Relaxed structures: amorphous Hf48Nb22La20Ba10 oxide

A learned potential made each cell by melting and quenching, and DFT then relaxed it at 0 K.

A cell of the glass, with its volume free (Ba3Hf16La7Nb7O63), relaxed in r2SCAN+rVV10:
96
Lattice="10.9811 0 0 0 10.9811 0 0 0 10.9811" pbc="T T T"
O 3.423 0.745 0.024
O 7.815 7.905 0.098
O 1.738 9.349 0.096
O 5.667 2.162 0.189
O 7.741 4.797 0.429
Hf 5.484 0.109 0.543
Nb 1.729 0.394 0.5
O 5.083 6.889 0.494
O 9.229 2.493 0.715
O 10.763 4.786 0.797
O 2.609 6.804 0.83
O 1.234 2.212 1.076
Hf 6.939 6.422 1.095
O 7.369 10.788 1.154
La 0.388 7.667 1.293
O 4.332 9.411 1.473
Nb 3.978 5.826 1.841
La 6.969 2.857 1.959
O 3.108 4.208 1.982
Hf 10.668 3.184 2.083
O 5.77 4.993 2.231
O 10.383 9.647 2.348
O 1.75 10.953 2.326
O 5.313 0.976 2.462
O 7.825 7.103 2.719
La 8.134 9.422 2.837
O 10.257 1.325 2.968
O 8.895 3.737 2.986
O 1.951 8.379 3.109
La 3.098 1.98 3.207
O 4.143 6.835 3.368
O 10.824 6.971 3.528
Hf 3.93 8.971 3.456
O 7.613 1.126 3.837
Nb 0.238 10.798 3.795
O 0.099 3.54 4.123
O 5.953 9.051 4.107
La 8.934 5.817 4.253
O 4.006 10.801 4.295
Nb 5.877 0.576 4.487
O 1.495 0.877 4.626
Hf 9.247 2.336 4.65
Nb 1.253 7.57 4.736
O 5.195 2.156 4.918
O 2.841 3.333 5.002
Ba 5.1 4.735 5.049
O 1.701 5.804 5.09
O 0.177 9.269 5.106
O 9.817 0.403 5.217
O 8.48 8.924 5.249
O 7.828 3.65 5.253
O 3.111 8.395 5.345
O 7.097 6.491 5.813
Hf 1.205 3.875 5.853
Hf 6.688 8.412 5.919
O 6.42 10.784 6.172
O 10.077 5.842 6.409
O 10.117 2.87 6.485
Ba 2.967 0.347 6.667
Hf 9.618 9.931 6.65
O 1.323 7.64 6.899
O 4.311 6.075 6.989
O 5.063 8.854 7.203
O 1.611 2.368 7.286
La 8.194 4.522 7.288
Hf 3.339 7.813 7.323
O 0.528 10.578 7.477
O 5.882 4.066 7.647
O 1.353 4.982 7.743
Hf 10.878 1.644 7.943
Nb 0.193 6.404 7.907
O 10.107 8.305 7.884
O 7.637 9.067 7.882
O 9.165 0.426 8.005
O 4.962 1.193 8.135
Hf 6 10.434 8.256
Nb 5.197 5.623 8.646
O 2.736 9.184 8.75
O 6.865 6.433 8.856
O 9.501 5.893 9.123
Hf 0.684 9.312 9.106
Hf 5.938 2.568 9.228
O 7.89 3.143 9.215
O 3.807 6.909 9.228
O 10.669 3.035 9.345
Hf 8.536 7.804 9.26
O 0.837 7.203 9.555
O 6.855 0.569 9.681
O 4.698 4.246 9.85
O 0.518 0.397 9.922
O 5.144 9.626 9.974
Ba 2.047 4.138 10.249
O 9.917 9.118 10.259
Hf 9.342 4.112 10.415
La 8.994 0.396 10.518
Hf 3.631 8.395 10.671

A cell of the glass, with its volume free (Ba4Hf16La6Nb8O65), relaxed in r2SCAN+rVV10:
99
Lattice="11.3146 0 0 0 11.3146 0 0 0 11.3146" pbc="T T T"
La 8.897 2.407 0.035
O 11.039 5.535 0.047
La 4.748 3.862 0.134
O 4.408 7.365 0.231
O 0.158 11.125 0.248
O 5.247 9.954 0.415
O 2.479 4.311 0.538
Hf 6.366 8.056 0.604
La 9.483 9.845 0.766
Nb 5.2 0.391 0.919
Hf 8.02 5.482 1.019
O 6.894 3.5 1.316
Nb 1.047 5.114 1.342
O 6.143 6.03 1.253
O 8.398 7.712 1.474
O 9.421 4.024 1.56
O 9.16 0.711 1.699
O 3.527 0.111 1.987
O 1.907 6.673 1.997
O 4.758 2.28 2.119
La 1.465 10.341 2.056
O 6.466 0.375 2.491
O 10.979 8.72 2.454
O 0.511 3.925 2.626
O 6.105 8.511 2.622
Nb 6.386 2.943 3.143
Ba 4.254 6.55 3.114
O 8.371 5.764 3.157
O 10.832 6.199 3.161
Hf 9.329 7.626 3.299
O 0.05 0.324 3.485
Hf 9.939 4.304 3.506
Hf 9.409 0.934 3.634
O 5.776 4.53 3.642
Hf 3.899 1.194 3.727
O 8.228 2.754 3.697
O 2.541 8.841 3.707
O 8.657 9.755 3.666
Hf 6.58 10.068 3.669
Hf 1.071 7.386 3.821
O 2.443 2.479 4.141
O 4.716 10.598 4.25
O 10.52 2.491 4.486
O 5.468 1.99 4.657
O 2.401 0.027 4.899
Hf 0.963 1.499 4.896
O 2.118 6.206 4.904
O 8.643 7.696 5.309
O 11.077 7.979 5.251
Nb 3.44 9.645 5.342
O 8.474 0.405 5.354
O 9.783 4.997 5.519
Ba 6.701 6.016 5.499
O 6.709 9.558 5.655
O 4.558 8.154 5.867
Hf 8.731 9.805 5.949
O 10.815 10.586 6.118
O 4.532 5.167 6.322
O 2.014 8.833 6.418
Hf 10.026 6.665 6.504
O 0.682 2.168 6.829
Ba 9.168 2.712 6.908
O 4.089 10.521 6.963
La 2.9 6.242 7.067
Nb 0.32 9.222 7.081
Ba 5.075 2.973 7.249
O 7.305 4.388 7.35
O 9.725 8.695 7.445
Hf 5.701 9.152 7.441
O 0.384 7.174 7.652
O 7.702 9.895 7.909
O 6.688 7.433 8.071
O 2.672 3.839 8.195
Nb 1.065 3.034 8.45
O 9.191 6.346 8.411
O 7.384 1.538 8.491
O 0.022 4.613 8.511
O 0.89 10.221 8.585
O 3.964 8.377 8.769
Hf 7.114 5.408 9.021
O 5.612 10.586 8.983
Hf 8.428 8.246 9.144
La 3.355 11.043 9.26
Nb 7.331 0.012 9.442
O 1.746 1.42 9.392
O 10.64 2.227 9.504
O 5.349 4.68 9.461
Hf 11.075 6.401 9.558
Hf 11.276 0.338 9.732
O 9.314 11.125 9.785
O 1.795 6.7 9.899
O 10.171 8.135 10.176
Nb 3.118 7.924 10.369
O 8.116 4.424 10.466
O 7.486 6.886 10.532
O 7.552 9.37 10.655
O 4.407 1.36 10.806
O 2.453 9.523 10.973
O 6.966 0.791 11.141

A cell of the glass, with its volume free (Ba3Hf17La7Nb7O65), relaxed in r2SCAN+rVV10:
99
Lattice="11.2921 0 0 0 11.2921 0 0 0 11.2921" pbc="T T T"
O 3.814 10.787 0.094
Hf 4.685 9.024 0.55
O 7.679 3.646 0.699
O 4.91 4.379 0.686
O 8.074 6.506 0.863
La 10.787 9.716 0.929
O 8.985 0.983 1.019
O 2.456 3.315 1.214
O 6.158 1.662 1.358
Hf 1.896 7.131 1.4
O 0.281 5.819 1.467
O 11.042 3.175 1.633
O 3.946 7.516 1.693
O 0.524 0.446 1.771
O 8.658 9.229 1.815
Nb 5.946 3.448 1.948
O 6.005 9.357 2.03
Ba 3.133 1.065 2.243
Nb 10.324 1.486 2.225
La 9.339 4.837 2.199
Nb 7.602 7.691 2.178
O 1.001 8.651 2.377
La 7.332 11.157 2.497
Hf 1.292 4.195 2.637
O 2.599 5.764 2.869
O 7.162 4.331 3.051
O 3.192 10.006 3.07
O 6.094 6.998 3.272
O 4.777 3.054 3.395
O 8.698 6.807 3.362
O 9.739 11.25 3.431
O 9.539 2.575 3.634
Hf 4.133 6.888 3.687
O 2.082 3.039 4.052
O 11.102 4.667 4.114
Nb 1.857 9.443 4.149
O 6.663 0.838 4.547
O 2.61 7.756 4.59
O 1.097 0.013 4.767
O 11.286 8.908 4.816
La 7.054 5.5 5.011
O 4.571 5.465 5.07
Hf 3.746 3.289 5.173
Hf 10.435 10.614 5.244
Hf 10.092 3.552 5.477
O 8.045 3.261 5.656
Nb 7.923 1.379 5.779
O 7.968 7.529 5.803
O 5.296 8.67 5.777
O 8.44 10.488 5.776
O 9.932 1.409 6.019
Ba 0.757 6.504 5.972
O 2.72 9.788 6.015
O 3.446 1.502 6.054
O 9.327 5.382 6.208
Hf 7.095 9.143 6.425
Hf 1.973 0.286 6.644
O 2.751 4.414 6.644
O 5.2 3.454 6.7
O 11.17 3.663 7.141
O 11.266 10.564 7.21
Hf 4.611 5.341 7.314
Hf 4.089 9.114 7.349
O 6.55 5.869 7.444
O 3.582 7.152 7.39
O 7.411 1.177 7.502
Nb 8.69 6.619 7.521
O 10.29 7.642 7.626
O 5.946 10.13 7.932
O 1.22 1.593 7.965
Hf 1.619 3.586 8.136
La 5.082 1.571 8.177
O 7.697 8.272 8.205
O 3.288 10.987 8.224
La 10.303 1.111 8.53
O 1.271 5.861 8.538
O 1.695 8.749 8.554
Hf 10.972 9.112 8.844
O 8.917 5.678 9.105
O 3.408 2.901 9.183
O 4.115 5.481 9.304
Hf 2.701 7.083 9.354
O 9.253 10.182 9.378
O 4.125 8.711 9.484
Hf 7.234 9.8 9.543
O 6.307 2.914 9.732
O 9.115 2.445 9.923
Hf 2.517 10.183 9.957
O 1.127 3.74 10.07
O 0.566 10.669 10.093
La 10.991 5.555 10.292
Ba 6.598 5.657 10.255
O 6.911 0.286 10.391
O 10.962 7.969 10.514
Nb 7.547 2.102 10.806
Hf 3.113 4.078 10.815
O 6.421 8.575 10.863
O 2.288 5.943 11.041
O 2.371 8.499 11.176

A cell of the glass, with its volume free (Ba4Hf16La7Nb7O64), relaxed in r2SCAN+rVV10:
98
Lattice="11.3201 0 0 0 11.3201 0 0 0 11.3201" pbc="T T T"
Hf 7.558 2.835 0.247
O 3.851 6.481 0.242
O 1.787 2.918 0.28
O 1.517 11.279 0.407
La 11.13 1.707 0.473
O 8.436 0.99 0.568
O 6.99 7.129 0.564
Hf 3.531 11.1 0.589
O 0.25 8.952 0.846
O 9.311 3.624 0.902
O 9.646 6.491 0.869
O 5.494 10.091 1.023
O 0.76 5.33 1.222
O 8.826 9.508 1.223
O 3.986 3.754 1.463
La 5.585 5.554 1.587
La 1.892 7.44 1.787
Nb 1.985 3.909 1.852
Hf 8.323 7.578 1.919
O 6.619 2.702 2.075
O 3.186 9.497 2.124
O 3.924 0.902 2.199
Hf 10.231 4.961 2.165
Hf 10.604 9.802 2.324
O 10.707 0.404 2.574
O 0.299 3.281 2.586
Nb 5.024 9.214 2.585
O 4.466 7.328 2.865
Hf 4.651 2.545 2.998
O 8.299 5.843 3.041
O 2.447 5.454 3.086
O 6.847 8.447 3.175
O 0.733 9.002 3.416
O 9.486 8.527 3.481
O 2.659 2.849 3.58
Ba 1.994 0.083 3.838
La 8.086 1.899 3.895
O 9.546 3.808 3.917
O 5.024 4.523 3.882
O 11.018 6.139 3.916
O 4.913 10.206 4.14
Hf 3.882 6.075 4.353
O 5.638 1.574 4.585
O 7.732 10.926 4.71
La 0.838 4.282 4.934
O 2.249 7.378 4.934
Hf 7.939 8.839 4.879
Nb 8.485 5.129 4.989
Hf 0.126 7.926 5.033
O 7.309 3.795 5.256
O 7.47 6.814 5.542
Hf 5.839 11.118 5.683
O 2.909 4.997 5.918
O 9.657 8.561 5.955
O 0.926 9.574 5.955
O 4.702 6.965 6.099
O 1.574 0.871 6.394
O 9.669 4.979 6.434
Ba 4.908 3.388 6.457
O 6.789 9.341 6.563
O 4.099 10.788 6.7
O 0.647 6.786 6.874
Hf 2.743 6.863 6.854
O 0.462 3.257 6.984
O 8.953 2.36 7.093
Hf 2.205 10.312 7.176
O 6.377 1.11 7.267
Nb 6.343 6.985 7.36
O 6.27 5.25 7.838
Nb 1.317 1.805 8.019
La 9.156 9.392 8.002
Hf 10.124 3.72 8.085
O 2.602 8.537 8.078
O 2.927 2.56 8.207
O 7.975 7.355 8.291
Nb 7.741 1.777 8.443
O 2.529 6.018 8.748
O 5.169 7.676 8.754
O 1.386 11.18 8.818
Hf 0.529 6.782 8.921
O 8.605 0.27 8.991
O 11.041 8.613 9.046
Ba 5.391 10.467 9.132
O 10.457 5.434 9.199
O 11.205 2.325 9.266
O 8.557 3.391 9.448
Hf 3.49 7.493 9.945
O 6.574 1.91 9.988
O 7.683 9.483 10.004
La 8.229 5.944 10.219
Ba 4.144 3.331 10.256
O 4.129 0.839 10.447
Hf 1.002 9.685 10.446
O 1.497 7.578 10.534
O 3.186 9.439 10.581
O 10.44 10.768 10.64
Nb 8.648 10.64 11.044
O 6.571 4.502 11.097

A cell of the glass, with its volume free (Ba3Hf16La6Nb8O64), relaxed in r2SCAN+rVV10:
97
Lattice="10.9984 0 0 0 10.9984 0 0 0 10.9984" pbc="T T T"
O 6.197 2.514 0.017
O 1.421 5.061 0.085
O 7.936 8.386 0.21
O 8.431 0.117 0.449
O 9.986 6.26 0.523
Hf 3.404 6.568 0.521
O 3.548 4.106 0.691
O 5.972 10.516 0.891
O 4.122 8.389 1.039
Nb 1.79 0.871 1.068
Hf 5.539 4.164 1.053
O 7.709 4.762 1.235
O 0.027 0.54 1.425
O 3.796 0.942 1.499
Ba 10.735 8.736 1.519
O 10.567 3.842 1.626
O 5.152 6.03 1.681
Hf 1.695 4.401 2
Nb 9.307 5.165 2.025
O 2.435 6.292 2.218
Hf 4.248 9.969 2.199
Hf 7.374 0.051 2.258
O 2.041 10.04 2.328
O 1.879 2.347 2.533
O 7.883 1.869 2.689
O 5.468 3.005 2.727
O 8.618 9.619 2.963
O 9.427 6.778 3.24
Hf 3.741 2.299 3.511
O 5.856 10.584 3.524
O 3.148 4.291 3.698
Ba 10.37 1.881 3.763
O 8.789 4.279 3.765
O 0.564 4.765 3.806
O 3.368 0.387 3.936
La 4.453 6.509 3.881
O 3.846 8.886 3.951
Hf 6.989 3.015 4.199
O 0.555 8.498 4.304
Nb 1.888 9.713 4.299
Nb 8.432 8.364 4.425
O 6.755 7.731 4.56
O 6.143 4.811 4.726
Hf 10 5.504 4.959
O 0.877 0.172 5.059
O 5.341 1.872 5.175
O 8.2 1.946 5.321
Hf 4.71 10.769 5.318
Hf 1.901 4.369 5.409
O 2.858 2.497 5.468
O 2.659 6.306 5.65
O 8.79 9.627 5.75
O 9.072 7.056 5.818
O 2.891 9.923 6.018
O 0.451 2.826 6.091
O 8.978 4.397 6.399
O 0.346 5.305 6.396
O 6.07 9.893 6.504
La 6.999 5.765 6.593
Hf 1.86 0.683 6.822
O 4.841 6.907 6.863
La 7.945 0.583 7.013
Hf 4.202 2.712 7.05
O 4.023 0.708 7.199
O 3.024 4.47 7.268
Nb 10.397 3.638 7.443
O 6.007 3.68 7.355
Nb 3.045 6.521 7.547
La 10.03 8.475 7.603
Hf 5.481 8.62 7.873
O 0.961 10.306 7.944
O 9.795 1.992 8.014
O 2.155 2.192 8.147
O 1.328 7.274 8.092
O 7.053 7.529 8.29
O 3.548 8.359 8.523
O 9.682 6.419 8.729
O 6.713 1.381 8.834
O 8.579 10.03 8.802
O 0.469 4.334 8.926
O 4.336 2.908 9.147
Nb 6.515 3.286 9.225
O 8.247 3.973 9.184
O 3.225 5.746 9.379
Hf 1.801 9.12 9.384
O 5.771 9.805 9.45
Hf 2.439 3.744 9.588
O 10.871 8.563 9.804
Hf 0.353 6.375 9.875
O 5.915 4.954 10.118
La 4.637 0.761 10.172
La 7.875 6.295 10.165
Nb 7.517 9.905 10.336
O 2.373 10.646 10.587
Ba 9.742 2.164 10.664
O 1.62 2.278 10.833
O 1.819 7.636 10.814

A cell of the glass, with its volume free (Ba3Hf16La7Nb7O63), relaxed in r2SCAN+rVV10:
96
Lattice="11.1588 0 0 0 11.1588 0 0 0 11.1588" pbc="T T T"
Ba 0.08 3.112 0.123
Ba 5.421 3.028 0.524
O 3.574 7.444 0.451
O 8.494 1.36 0.821
Hf 0.807 10.315 0.822
O 4.338 5.109 0.905
O 8.582 7.284 1.175
La 8.446 9.789 1.166
O 1.109 1.037 1.347
O 4.057 1.178 1.464
O 2.796 9.78 1.5
Hf 4.73 10.454 1.625
O 0.294 5.267 1.94
O 6.608 0.086 2.005
O 10.59 9.452 2.02
O 2.348 3.447 2.1
O 7.525 3.316 2.538
O 5.478 8.595 2.46
Nb 7.864 1.539 2.64
La 3.869 6.553 2.648
Hf 2.535 1.471 2.732
La 10.652 7.355 2.853
O 1.847 7.802 3.245
Nb 1.045 4.23 3.274
O 9.389 0.873 3.519
O 8.052 9.043 3.496
O 4.029 10.88 3.636
O 0.661 2.415 3.671
O 1.505 11.067 3.857
O 4.919 4.933 4.202
Nb 6.374 8.698 4.172
Hf 2.651 9.337 4.165
O 6.909 1.393 4.397
O 3.607 2.357 4.372
O 10.763 4.787 4.538
O 2.239 5.084 4.523
Hf 11.099 0.839 4.69
O 4.248 8.152 4.738
Hf 4.991 0.951 5
Ba 7.574 4.266 5.037
O 10.942 7.31 5.17
O 6.162 10.22 5.195
O 6.966 7.283 5.317
O 10.364 10.245 5.374
Nb 4.066 4.153 5.621
La 8.213 0.042 5.989
O 9.579 2.149 5.967
O 5.525 2.758 6.007
Hf 0.686 5.639 6.016
O 1.988 9.144 6.064
O 0.739 1.122 6.532
Hf 0.004 8.798 6.498
O 4.292 0.415 6.76
O 5.181 5.059 6.884
O 2.602 5.382 6.917
O 3.228 2.775 7.117
O 0.321 4.022 7.174
La 3.956 7.567 7.171
Hf 7.675 7.59 7.229
O 7.855 5.562 7.276
O 9.109 8.944 7.252
Nb 10.605 2.266 7.574
O 0.263 6.921 7.63
O 6.119 8.747 7.609
O 6.694 0.645 7.818
La 2.277 0.124 8.049
Hf 5.027 2.135 7.97
O 9.577 0.548 8.114
O 0.384 9.616 8.319
Hf 2.133 3.865 8.366
Hf 6.503 5.174 8.701
O 3.827 9.448 8.667
O 6.522 3.165 8.848
O 1.104 2.208 8.926
O 9.68 3.009 9.029
Hf 5.739 10.287 8.963
O 4.979 6.405 9.134
Hf 9.726 9.89 9.144
O 7.51 7.088 9.226
O 2.532 7.42 9.238
O 4.688 0.862 9.449
O 3.915 3.856 9.435
La 8.058 1.587 9.695
Hf 0.489 7.002 9.666
O 7.68 10.228 9.844
O 1.617 5.16 9.93
O 9.804 8.01 9.915
O 2.078 10.552 10.297
Hf 3.571 5.778 10.381
O 10.286 5.612 10.468
Nb 3.065 8.929 10.483
O 7.448 4.948 10.587
Nb 8.633 6.439 10.68
O 10.309 10.745 10.821
O 4.972 9.717 10.893
O 1.098 8.328 11.088
